Relaxed structures from a DFT study of interstitial H in amorphous In-Ga-Zn oxide (In:Ga:Zn = 4:2:3)

They can include metastable forms and reference structures, such as a clean host or a free molecule. Learned potentials proposed many of the starting structures, and made any amorphous part.

A periodic cell (Ga16HIn32O96Zn24, charge +1), relaxed in HSE06:
169
Lattice="12.9333 0 0 0 12.9333 0 0 0 12.9333" pbc="T T T"
O 10.554 9.81 0
Zn 3.569 1.932 0.185
Zn 2.9 4.774 0.229
O 1.994 0.747 0.542
Ga 11.35 8.217 0.495
O 5.233 0.925 0.629
Zn 9.925 1.208 0.55
O 0.208 8.686 0.684
Zn 8.826 10.605 0.678
Ga 6.951 1.525 0.816
O 1.361 5.774 0.77
In 11.659 11.466 1.009
O 7.014 3.295 1.099
O 8.849 5.66 1.276
O 9.719 12.326 1.315
Zn 5.467 4.408 1.371
Zn 1.823 7.555 1.384
O 6.529 8.291 1.412
In 3.438 10.257 1.44
O 0.129 2.541 1.533
O 3.717 3.475 1.516
O 3.657 8.166 1.614
O 11.721 4.954 1.838
O 9.811 2.542 2.055
O 10.584 7.741 2.092
Zn 1.048 0.894 2.241
Zn 7.505 6.868 2.235
Ga 11.543 3.143 2.254
O 5.211 10.905 2.328
Zn 5.314 12.84 2.271
O 7.258 0.649 2.45
Ga 10.325 5.989 2.391
O 12.557 12.624 2.446
Zn 0.566 5.389 2.528
O 8.212 10.478 2.488
In 8.181 3.925 2.682
Ga 6.596 9.537 2.743
O 6.536 5.309 2.82
Zn 0.207 9.098 2.847
O 11.331 10.23 2.779
O 1.958 10.188 2.905
Ga 8.482 12.298 2.944
O 0.938 7.229 3.18
In 3.151 3.385 3.502
Zn 4.044 7.998 3.675
O 7.939 8.103 3.693
In 9.8 9.02 3.655
O 1.949 1.673 3.769
O 9.616 5.239 3.92
O 11.652 2.711 4.03
O 1.371 4.397 3.99
O 3.782 6.029 3.956
O 4.787 0.278 4.137
O 5.065 3.254 4.171
In 12.021 11.712 4.21
O 9.885 12.761 4.166
O 5.587 9.219 4.328
Zn 6.215 1.667 4.447
In 9.873 1.894 4.487
O 7.994 2.78 4.482
O 7.374 11.964 4.622
Zn 0.474 2.719 4.7
In 5.519 5.162 4.655
O 12.833 9.736 4.775
In 1.931 6.353 4.94
O 10.865 7.567 4.925
In 1.907 10.189 5.037
In 5.451 11.304 4.985
In 2.862 0.445 5.221
O 0.925 12.293 5.224
O 2.928 8.316 5.299
Zn 6.933 8.057 5.394
Ga 10.293 5.917 5.547
O 9.458 9.849 5.574
O 3.48 11.39 5.653
O 6.582 6.244 5.912
Ga 12.167 8.455 5.885
In 8.991 11.797 5.918
O 3.289 2.235 6.161
O 0.538 7.261 6.241
O 11.561 4.86 6.346
O 11.286 11.903 6.306
O 6.331 1.788 6.464
O 0.114 1.961 6.541
O 9.787 2.055 6.604
Zn 7.971 2.889 6.63
O 2.048 4.938 6.687
H 11.371 11.003 6.707
O 9.377 6.574 7.09
O 7.213 8.859 7.142
In 0.205 12.83 7.146
Ga 4.771 2.544 7.212
Zn 1.698 3.003 7.157
O 5.574 11.429 7.244
Zn 2.787 8.344 7.272
In 9.409 8.713 7.342
O 1.599 10.004 7.306
O 4.814 4.397 7.372
O 11.522 9.299 7.393
In 11.475 3.07 7.514
O 2.254 0.152 7.641
In 0.201 5.792 7.614
Zn 6.487 0.184 7.678
Zn 6.517 5.51 7.673
O 8.347 12.53 7.675
In 3.283 11.266 7.846
O 7.669 4.018 8.142
Ga 5.945 9.78 8.055
Ga 3.287 5.091 8.152
Zn 9.546 0.906 8.335
O 4.132 9.386 8.34
O 2.386 6.841 8.386
O 4.951 1.251 8.625
O 0.211 3.962 8.595
Ga 10.025 5.828 8.693
O 2.705 3.1 8.838
O 11.665 6.673 8.796
In 0.128 9.76 8.812
O 10.246 4.03 8.933
O 12.654 11.806 8.881
O 11.21 1.502 9.148
O 6.04 6.473 9.237
O 9.035 9.048 9.333
In 2.796 1.102 9.417
O 8.189 1.576 9.711
Ga 7.929 3.44 9.868
O 6.294 9.613 9.855
In 7.439 7.798 9.984
O 3.087 11.645 9.97
O 3.36 5.289 10.067
O 9.038 6.409 10.127
O 1.618 8.962 10.239
In 1.432 4.143 10.307
Ga 2.386 7.102 10.258
Zn 12.048 7.266 10.543
In 11.967 12.903 10.529
In 5.654 1.415 10.612
O 11.929 9.246 10.561
O 9.933 12.152 10.592
O 0.986 0.94 10.707
In 10.839 3.026 10.687
O 6.207 3.435 10.679
In 3.627 9.75 10.705
O 0.85 6.227 10.844
In 9.991 10.066 10.82
O 6.644 12.475 10.754
Ga 8.399 0.163 10.944
In 5.333 5.394 10.863
O 3.759 1.051 11.272
O 3.828 7.739 11.254
Ga 6.469 10.708 11.338
O 9.021 3.849 11.354
O 12.517 3.869 11.549
O 6.95 6.816 11.848
In 2.1 12.404 11.834
Zn 0.596 9.714 11.91
O 8.138 10.317 11.905
O 2.232 3.328 12.05
O 11.336 1.429 12.095
In 8.88 5.79 12.11
O 12.803 11.643 12.151
O 11.122 6.747 12.297
O 5.092 9.979 12.291
O 8.227 1.053 12.529
In 0.508 2.15 12.498
Zn 12.741 5.523 12.568
O 2.445 10.5 12.567
O 4.697 5.584 12.883
In 5.158 7.755 12.925

A periodic cell (Ga16HIn32O96Zn24, charge -1), relaxed in r2SCAN:
169
Lattice="12.9333 0 0 0 12.9333 0 0 0 12.9333" pbc="T T T"
O 4.707 5.594 0
In 5.164 7.786 0.033
Zn 3.502 1.967 0.107
Zn 2.911 4.798 0.252
O 1.904 0.808 0.498
Ga 11.37 8.205 0.482
Zn 9.952 1.18 0.564
Ga 7 1.583 0.699
O 0.223 8.673 0.651
Zn 8.791 10.514 0.676
O 1.382 5.822 0.763
In 11.623 11.495 0.973
O 7.057 3.314 1.16
O 9.636 12.279 1.206
O 8.861 5.655 1.281
Zn 5.477 4.381 1.409
Zn 1.855 7.625 1.389
O 6.589 8.256 1.433
In 3.495 10.422 1.442
H 3.76 12.368 1.394
O 0.158 2.628 1.537
O 3.718 3.452 1.508
O 3.681 8.258 1.625
O 11.713 4.97 1.815
O 9.816 2.522 2.046
O 10.601 7.752 2.086
O 7.033 0.453 2.184
Zn 1.045 0.937 2.235
Zn 7.525 6.815 2.246
Zn 5.159 12.73 2.232
Ga 11.538 3.151 2.251
Ga 10.328 6.003 2.403
O 12.49 12.73 2.39
Zn 0.561 5.401 2.496
O 8.277 10.4 2.522
O 5.352 10.768 2.604
O 11.368 10.259 2.731
In 8.199 3.911 2.755
Zn 0.19 9.126 2.822
O 6.534 5.298 2.865
Ga 6.677 9.409 2.859
O 1.929 10.183 2.851
Ga 8.345 12.267 2.886
O 0.919 7.246 3.15
In 3.149 3.396 3.503
In 9.835 9.051 3.648
Zn 4.084 8.001 3.657
O 7.995 8.034 3.725
O 1.94 1.687 3.775
O 9.628 5.219 3.93
O 3.794 6.005 3.925
O 9.79 12.778 3.949
O 11.644 2.755 4.037
O 1.35 4.413 3.965
O 4.79 0.294 4.131
O 5.079 3.237 4.139
In 11.999 11.785 4.182
Zn 6.167 1.64 4.529
In 9.912 1.824 4.518
O 7.971 2.672 4.479
O 5.647 9.04 4.46
O 7.39 12.009 4.624
Zn 0.47 2.739 4.698
In 5.505 5.134 4.712
O 12.79 9.752 4.761
In 1.925 6.358 4.895
O 10.885 7.552 4.89
In 5.478 11.241 4.905
In 1.888 10.195 4.981
O 0.979 12.262 5.143
In 2.874 0.431 5.226
O 2.918 8.306 5.24
Zn 7 7.953 5.456
Ga 10.313 5.918 5.555
O 9.454 9.863 5.566
O 3.516 11.34 5.606
O 6.738 6.115 5.914
Ga 12.165 8.465 5.876
In 9.128 11.863 5.875
O 11.229 12.396 6.053
O 3.34 2.229 6.172
O 0.559 7.274 6.217
O 11.61 4.874 6.326
O 6.326 1.797 6.53
O 0.153 1.986 6.515
O 9.773 2.133 6.606
Zn 7.956 2.904 6.637
O 2.088 4.935 6.645
In 0.1 12.779 7.047
Zn 1.729 3.005 7.116
O 9.402 6.58 7.092
Zn 2.748 8.306 7.209
O 7.217 8.746 7.225
O 1.581 9.97 7.25
O 5.59 11.408 7.24
Ga 4.768 2.534 7.315
O 4.843 4.413 7.347
In 9.428 8.745 7.348
O 11.527 9.132 7.45
O 2.204 0.103 7.54
In 11.511 3.075 7.501
In 0.241 5.81 7.611
O 8.359 12.528 7.646
Zn 6.495 0.161 7.726
Zn 6.544 5.517 7.708
In 3.285 11.215 7.782
Ga 5.925 9.747 8.029
Ga 3.305 5.089 8.136
O 7.693 4.035 8.157
O 4.123 9.305 8.246
Zn 9.566 0.91 8.264
O 2.361 6.819 8.371
O 0.27 3.954 8.569
O 4.964 1.215 8.704
Ga 10.036 5.835 8.699
O 2.774 3.088 8.795
O 11.699 6.627 8.833
In 0.123 9.736 8.78
O 12.626 11.773 8.839
O 10.29 4.046 8.921
O 11.212 1.501 9.114
O 6.013 6.497 9.23
In 2.728 1.039 9.321
O 8.988 9.127 9.324
O 8.269 1.596 9.663
Ga 7.864 3.413 9.879
O 6.173 9.618 9.872
O 3.059 11.589 9.879
In 7.421 7.837 9.968
O 3.37 5.293 10.059
O 9.053 6.472 10.116
O 1.634 8.928 10.199
In 1.453 4.127 10.292
Ga 2.402 7.101 10.252
In 11.947 12.891 10.479
O 0.913 0.959 10.641
O 6.147 3.441 10.642
Zn 12.084 7.254 10.555
O 11.949 9.225 10.572
O 9.924 12.132 10.61
In 10.793 3.012 10.679
In 3.649 9.752 10.701
O 6.679 12.451 10.747
In 5.527 1.375 10.798
In 10.004 10.047 10.832
Ga 8.412 0.201 10.899
In 5.342 5.414 10.891
O 0.874 6.218 10.861
O 3.541 0.953 11.207
O 8.982 3.88 11.336
O 3.86 7.733 11.255
Ga 6.48 10.703 11.352
O 12.495 3.883 11.527
O 6.941 6.826 11.842
In 2.045 12.397 11.811
Zn 0.616 9.697 11.884
O 8.112 10.148 11.908
O 11.329 1.426 12.09
O 2.234 3.358 12.059
In 8.893 5.823 12.104
O 12.789 11.636 12.116
O 11.124 6.729 12.291
O 8.32 1.159 12.449
O 5.099 10.023 12.363
In 0.465 2.159 12.479
O 2.425 10.467 12.501
Zn 12.758 5.514 12.571
O 5.365 1.297 12.931
O 10.551 9.787 12.929

A periodic cell (Ga16HIn32O96Zn24, charge -1), relaxed in HSE06:
169
Lattice="12.9333 0 0 0 12.9333 0 0 0 12.9333" pbc="T T T"
In 5.159 7.798 0.015
Zn 3.494 1.972 0.092
Zn 2.916 4.801 0.234
O 1.901 0.819 0.494
Ga 11.364 8.21 0.488
Zn 9.951 1.184 0.552
Ga 6.994 1.561 0.69
O 0.214 8.683 0.66
Zn 8.807 10.547 0.668
O 1.385 5.817 0.761
In 11.627 11.48 0.994
O 7.055 3.281 1.181
O 9.67 12.287 1.219
O 8.865 5.655 1.263
Zn 5.491 4.378 1.369
Zn 1.85 7.623 1.378
O 6.551 8.241 1.444
H 3.749 12.364 1.393
O 0.123 2.592 1.525
O 3.723 3.464 1.501
In 3.466 10.431 1.469
O 3.668 8.28 1.599
O 11.718 4.968 1.843
O 9.815 2.54 2.029
O 10.586 7.748 2.082
O 7.028 0.418 2.158
Zn 1.039 0.929 2.233
Zn 7.53 6.819 2.234
Ga 11.53 3.154 2.256
Zn 5.162 12.706 2.264
Ga 10.323 5.999 2.392
O 12.53 12.668 2.412
Zn 0.565 5.416 2.5
O 8.267 10.399 2.504
O 5.327 10.753 2.606
In 8.207 3.902 2.746
O 6.548 5.285 2.842
Zn 0.203 9.124 2.843
O 11.363 10.245 2.755
Ga 6.669 9.413 2.851
O 1.944 10.175 2.891
Ga 8.332 12.255 2.9
O 0.938 7.247 3.152
In 3.132 3.384 3.472
Zn 4.065 8.035 3.654
O 7.991 8.043 3.716
In 9.83 9.041 3.652
O 1.946 1.681 3.78
O 9.62 5.229 3.921
O 3.789 6.046 3.913
O 11.636 2.727 4.031
O 1.366 4.412 3.961
O 9.762 12.793 3.962
O 4.795 0.293 4.155
O 5.029 3.265 4.174
In 12.02 11.762 4.198
In 9.904 1.824 4.528
O 7.973 2.675 4.467
O 5.645 9.052 4.454
Zn 6.133 1.681 4.555
O 7.389 11.952 4.622
Zn 0.463 2.737 4.694
In 5.495 5.168 4.652
O 12.81 9.753 4.778
In 1.937 6.362 4.897
O 10.892 7.553 4.884
In 5.475 11.235 4.924
In 1.897 10.197 5.014
In 2.874 0.427 5.238
O 0.992 12.261 5.168
O 2.912 8.311 5.258
Ga 10.32 5.921 5.546
Zn 6.991 7.958 5.453
O 9.493 9.858 5.57
O 3.519 11.348 5.627
O 6.665 6.129 5.913
Ga 12.17 8.459 5.875
In 9.136 11.847 5.863
O 11.24 12.39 6.036
O 3.337 2.189 6.218
O 0.549 7.248 6.197
O 11.603 4.87 6.322
O 6.329 1.806 6.543
O 0.157 1.995 6.521
O 9.785 2.147 6.601
Zn 7.965 2.901 6.648
O 2.093 4.939 6.651
In 0.097 12.79 7.048
Zn 1.734 3.009 7.131
O 9.415 6.585 7.085
Zn 2.774 8.314 7.229
O 7.242 8.773 7.2
O 5.598 11.407 7.238
Ga 4.769 2.524 7.335
O 1.59 9.965 7.274
O 4.828 4.386 7.412
In 9.443 8.743 7.35
In 11.519 3.082 7.503
O 11.542 9.115 7.452
O 2.19 0.084 7.577
In 0.232 5.809 7.598
O 8.378 12.541 7.613
Zn 6.505 0.152 7.719
Zn 6.52 5.494 7.703
In 3.285 11.213 7.804
Ga 5.944 9.749 8.023
Ga 3.291 5.089 8.15
O 7.707 4.042 8.162
O 4.144 9.321 8.249
Zn 9.581 0.916 8.258
O 2.363 6.821 8.375
O 0.268 3.974 8.566
O 4.962 1.213 8.714
Ga 10.041 5.832 8.693
O 2.737 3.079 8.832
O 11.703 6.617 8.828
In 0.116 9.756 8.78
O 12.609 11.784 8.83
O 10.305 4.046 8.917
O 11.227 1.509 9.113
O 6.037 6.488 9.239
In 2.712 1.04 9.33
O 9.025 9.09 9.33
O 8.287 1.597 9.66
O 6.249 9.607 9.842
Ga 7.865 3.407 9.877
O 3.054 11.574 9.894
In 7.442 7.821 9.966
O 3.367 5.298 10.065
O 9.065 6.457 10.118
Ga 2.394 7.108 10.249
O 1.615 8.934 10.21
In 1.442 4.138 10.292
Zn 12.073 7.27 10.543
In 11.944 12.893 10.48
O 6.152 3.438 10.638
O 11.939 9.242 10.561
O 9.926 12.136 10.588
O 0.908 0.941 10.658
In 10.8 3.015 10.667
In 3.608 9.762 10.741
O 6.677 12.46 10.73
In 5.515 1.372 10.789
In 10 10.059 10.827
Ga 8.411 0.199 10.889
In 5.346 5.406 10.873
O 0.873 6.22 10.854
O 3.535 0.943 11.198
O 8.993 3.88 11.322
O 3.837 7.748 11.26
Ga 6.489 10.702 11.312
O 12.495 3.878 11.521
O 6.955 6.828 11.837
In 2.04 12.408 11.822
Zn 0.595 9.714 11.893
O 8.125 10.201 11.9
O 11.326 1.436 12.071
O 2.216 3.361 12.053
In 8.888 5.813 12.093
O 12.775 11.644 12.132
O 11.136 6.738 12.293
O 5.111 10.013 12.311
O 8.316 1.133 12.449
In 0.458 2.16 12.472
O 2.421 10.492 12.523
Zn 12.767 5.521 12.552
O 5.364 1.326 12.902
O 4.717 5.597 12.904
O 10.555 9.789 12.924

A periodic cell (Ga16HIn32O96Zn24, charge -1), relaxed in r2SCAN:
169
Lattice="12.9333 0 0 0 12.9333 0 0 0 12.9333" pbc="T T T"
O 10.555 9.799 0.006
Zn 3.604 1.961 0.152
Zn 2.871 4.782 0.253
O 2.013 0.798 0.542
Zn 9.915 1.202 0.539
Ga 11.342 8.196 0.49
O 5.202 0.893 0.667
O 0.199 8.671 0.694
Zn 8.816 10.584 0.669
Ga 6.922 1.506 0.817
O 1.34 5.752 0.801
In 11.632 11.497 1.024
O 6.998 3.285 1.071
O 8.825 5.651 1.294
O 9.664 12.314 1.262
Zn 5.45 4.398 1.372
Zn 1.808 7.552 1.382
O 6.521 8.266 1.421
O 0.173 2.601 1.504
O 3.701 3.471 1.507
In 3.462 10.25 1.5
O 3.655 8.134 1.626
O 11.706 4.956 1.825
O 9.82 2.542 2.015
O 10.571 7.746 2.095
Zn 1.044 0.921 2.231
Ga 11.555 3.129 2.233
Zn 7.481 6.837 2.26
Zn 5.255 12.851 2.311
Ga 10.313 5.991 2.406
O 5.242 10.897 2.401
O 12.521 12.697 2.444
O 7.216 0.658 2.472
Zn 0.548 5.356 2.55
O 8.201 10.468 2.485
In 8.173 3.894 2.683
O 6.509 5.285 2.822
Zn 0.177 9.104 2.844
Ga 6.608 9.491 2.775
O 11.32 10.264 2.772
O 1.92 10.19 2.894
Ga 8.426 12.291 2.958
O 0.912 7.224 3.139
In 3.17 3.345 3.527
Zn 4.062 7.952 3.701
O 7.926 8.106 3.685
In 9.788 9.056 3.654
O 1.949 1.647 3.767
O 9.602 5.199 3.914
O 11.687 2.716 4.015
O 1.374 4.369 4.007
O 3.811 5.978 3.973
O 9.849 12.785 4.046
O 5.128 3.189 4.075
O 4.786 0.273 4.168
In 12.001 11.775 4.243
Zn 6.269 1.613 4.431
O 5.587 9.163 4.362
In 9.926 1.867 4.532
O 8.021 2.754 4.49
Zn 0.496 2.688 4.75
In 5.532 5.073 4.721
O 7.424 11.964 4.687
O 12.782 9.731 4.762
In 1.922 6.34 4.901
O 10.752 7.552 4.912
In 1.878 10.19 5.035
In 5.489 11.288 4.994
O 0.974 12.25 5.193
In 2.842 0.429 5.274
O 2.878 8.304 5.256
Zn 6.952 8.032 5.406
Ga 10.247 5.885 5.557
O 9.456 9.852 5.595
O 3.516 11.348 5.636
O 6.754 6.179 5.829
Ga 12.111 8.43 5.834
O 0.368 7.098 6.014
In 9.175 11.85 5.953
O 3.288 2.293 6.112
O 11.267 12.313 6.155
O 6.346 1.753 6.446
O 11.494 4.841 6.393
O 0.199 1.974 6.566
O 9.775 2.069 6.635
Zn 7.963 2.877 6.625
O 2.109 5.074 6.749
O 9.31 6.519 7.105
In 0.134 12.728 7.135
Ga 4.766 2.511 7.207
Zn 1.759 3.109 7.221
O 4.957 4.359 7.167
O 7.196 8.767 7.19
O 1.611 10.01 7.25
H 4.065 6.926 7.268
Zn 2.796 8.269 7.264
In 9.436 8.678 7.346
O 5.587 11.385 7.262
In 11.527 3.035 7.522
O 11.547 9.028 7.462
O 2.241 0.113 7.578
Zn 6.524 0.144 7.648
Zn 6.656 5.546 7.618
In 0.172 5.896 7.659
O 8.37 12.505 7.714
Ga 3.598 5.485 7.793
In 3.28 11.234 7.821
O 7.715 4.025 8.134
Ga 5.922 9.73 8.059
Zn 9.562 0.9 8.335
O 4.101 9.35 8.379
O 0.267 3.986 8.543
O 1.523 7.407 8.496
O 4.98 1.183 8.58
Ga 9.945 5.712 8.68
In 0.207 9.561 8.787
O 2.793 2.977 8.876
O 11.56 6.52 8.907
O 12.696 11.665 8.915
O 10.213 3.915 8.956
O 11.237 1.442 9.154
O 6.028 6.474 9.153
O 9.036 9.003 9.35
In 2.806 1.006 9.404
O 8.139 1.577 9.72
O 3.278 5.53 9.666
Ga 7.952 3.469 9.877
O 6.251 9.594 9.872
In 7.425 7.783 9.972
O 3.148 11.682 9.962
O 8.908 6.27 10.097
In 1.555 4.187 10.192
Ga 2.235 7.236 10.234
O 1.661 9.125 10.429
In 5.694 1.441 10.55
In 12.001 12.833 10.514
O 6.177 3.503 10.612
Zn 12.011 7.2 10.577
O 11.948 9.166 10.586
O 9.933 12.128 10.62
O 1.006 0.896 10.716
In 10.854 2.98 10.717
In 3.689 9.761 10.717
In 5.213 5.462 10.768
In 10.029 10.028 10.818
O 6.652 12.444 10.761
Ga 8.4 0.15 10.94
O 0.854 6.225 10.951
O 3.833 7.681 11.194
O 3.814 1.055 11.284
O 9.021 3.797 11.409
Ga 6.49 10.687 11.353
O 12.556 3.858 11.503
O 6.902 6.821 11.836
O 8.145 10.222 11.902
In 2.148 12.404 11.867
O 2.305 3.379 11.975
Zn 0.588 9.748 11.969
O 11.355 1.393 12.111
In 8.844 5.764 12.125
O 12.814 11.635 12.188
O 11.069 6.704 12.319
O 5.119 9.954 12.329
O 8.202 1.054 12.522
In 0.557 2.176 12.455
Zn 12.734 5.477 12.578
O 2.496 10.532 12.637
O 4.663 5.549 12.832
In 5.144 7.731 12.922

A periodic cell (Ga16HIn32O96Zn24, charge -1), relaxed in HSE06:
169
Lattice="12.9333 0 0 0 12.9333 0 0 0 12.9333" pbc="T T T"
O 10.551 9.794 0.003
Zn 3.587 1.948 0.163
Zn 2.877 4.778 0.24
O 1.994 0.8 0.544
Zn 9.91 1.204 0.531
Ga 11.338 8.199 0.499
O 5.201 0.907 0.667
O 0.192 8.682 0.699
Zn 8.824 10.608 0.662
Ga 6.923 1.499 0.819
O 1.343 5.744 0.799
In 11.629 11.478 1.04
O 7.004 3.273 1.087
Zn 5.463 4.4 1.345
O 8.831 5.654 1.281
O 9.689 12.318 1.268
Zn 1.799 7.546 1.37
O 6.484 8.252 1.423
O 0.13 2.565 1.492
O 3.71 3.481 1.506
In 3.432 10.241 1.5
O 3.643 8.144 1.595
O 11.709 4.954 1.861
O 9.813 2.561 1.997
O 10.564 7.741 2.097
Zn 1.027 0.916 2.235
Ga 11.54 3.132 2.24
Zn 7.483 6.844 2.248
O 5.219 10.889 2.333
Zn 5.273 12.832 2.307
Ga 10.308 5.988 2.403
O 7.213 0.637 2.46
O 8.181 10.475 2.465
O 12.556 12.631 2.459
Zn 0.552 5.371 2.554
In 8.181 3.891 2.682
Ga 6.588 9.508 2.746
O 6.522 5.277 2.809
O 11.31 10.249 2.793
Zn 0.192 9.103 2.862
O 1.94 10.177 2.923
Ga 8.418 12.282 2.968
O 0.933 7.225 3.144
In 3.158 3.334 3.503
Zn 4.043 7.987 3.695
O 7.923 8.116 3.673
In 9.785 9.041 3.662
O 1.953 1.645 3.771
O 9.596 5.213 3.915
O 11.675 2.682 4.009
O 1.393 4.37 3.999
O 3.812 6.021 3.967
O 5.088 3.215 4.113
O 9.831 12.793 4.053
O 4.794 0.26 4.172
O 5.583 9.197 4.338
In 12.014 11.754 4.253
Zn 6.239 1.639 4.453
In 9.918 1.861 4.548
O 8.023 2.749 4.477
Zn 0.487 2.696 4.743
In 5.523 5.106 4.677
O 7.426 11.928 4.686
O 12.802 9.732 4.776
In 1.936 6.346 4.909
O 10.77 7.554 4.911
In 5.494 11.294 5.022
In 1.886 10.194 5.06
O 0.984 12.25 5.209
In 2.844 0.423 5.275
O 2.878 8.314 5.273
Zn 6.942 8.035 5.392
Ga 10.265 5.89 5.557
O 9.484 9.846 5.599
O 3.519 11.356 5.654
O 6.702 6.184 5.836
Ga 12.124 8.428 5.839
In 9.182 11.833 5.94
O 0.38 7.094 6.015
O 11.275 12.316 6.135
O 3.292 2.248 6.15
O 11.513 4.843 6.377
O 6.349 1.757 6.462
O 0.198 1.989 6.568
O 9.79 2.097 6.633
Zn 7.968 2.874 6.64
O 2.127 5.067 6.735
O 9.334 6.529 7.105
In 0.126 12.756 7.125
Ga 4.766 2.496 7.23
Zn 1.772 3.106 7.233
O 4.943 4.332 7.238
O 7.206 8.79 7.159
H 4.114 6.903 7.285
Zn 2.815 8.275 7.281
In 9.443 8.68 7.348
O 1.613 10.004 7.276
O 5.595 11.386 7.261
In 11.541 3.061 7.523
O 11.556 9.033 7.46
O 2.222 0.096 7.603
Zn 6.625 5.514 7.618
Zn 6.536 0.139 7.654
In 0.191 5.902 7.657
O 8.392 12.521 7.679
Ga 3.587 5.481 7.814
In 3.271 11.233 7.834
Ga 5.936 9.732 8.052
O 7.727 4.023 8.155
Zn 9.581 0.911 8.322
O 4.117 9.373 8.389
O 0.283 4.007 8.539
O 1.595 7.34 8.489
O 4.979 1.17 8.596
Ga 9.966 5.731 8.688
In 0.177 9.621 8.788
O 2.761 2.95 8.908
O 10.251 3.942 8.949
O 11.584 6.535 8.891
O 12.668 11.704 8.901
O 11.251 1.46 9.151
O 6.072 6.444 9.185
O 9.047 9.005 9.341
In 2.774 0.989 9.416
O 8.178 1.569 9.714
O 3.301 5.5 9.693
O 6.316 9.584 9.841
Ga 7.926 3.436 9.886
In 7.447 7.773 9.977
O 3.118 11.674 9.969
O 8.971 6.318 10.122
In 1.553 4.185 10.195
Ga 2.236 7.226 10.234
O 1.622 9.118 10.41
In 11.984 12.846 10.517
In 5.65 1.409 10.563
O 6.164 3.454 10.629
Zn 12.007 7.218 10.569
O 11.925 9.188 10.57
O 9.93 12.129 10.61
O 0.988 0.883 10.735
In 10.849 2.989 10.701
In 3.637 9.769 10.731
In 5.225 5.424 10.759
In 10.012 10.038 10.814
O 6.647 12.453 10.751
Ga 8.399 0.152 10.936
O 0.856 6.218 10.942
O 3.8 7.704 11.2
O 3.782 1.033 11.287
Ga 6.492 10.682 11.314
O 9.016 3.814 11.379
O 12.546 3.851 11.497
O 6.921 6.823 11.838
O 8.146 10.265 11.895
In 2.121 12.409 11.88
O 2.281 3.375 11.98
Zn 0.558 9.754 11.959
O 11.338 1.407 12.089
In 8.845 5.763 12.12
O 12.791 11.638 12.198
O 11.093 6.712 12.327
O 5.12 9.94 12.267
O 8.194 1.042 12.521
In 0.539 2.178 12.451
Zn 12.747 5.479 12.559
O 2.492 10.547 12.636
O 4.672 5.55 12.803
In 5.142 7.74 12.893
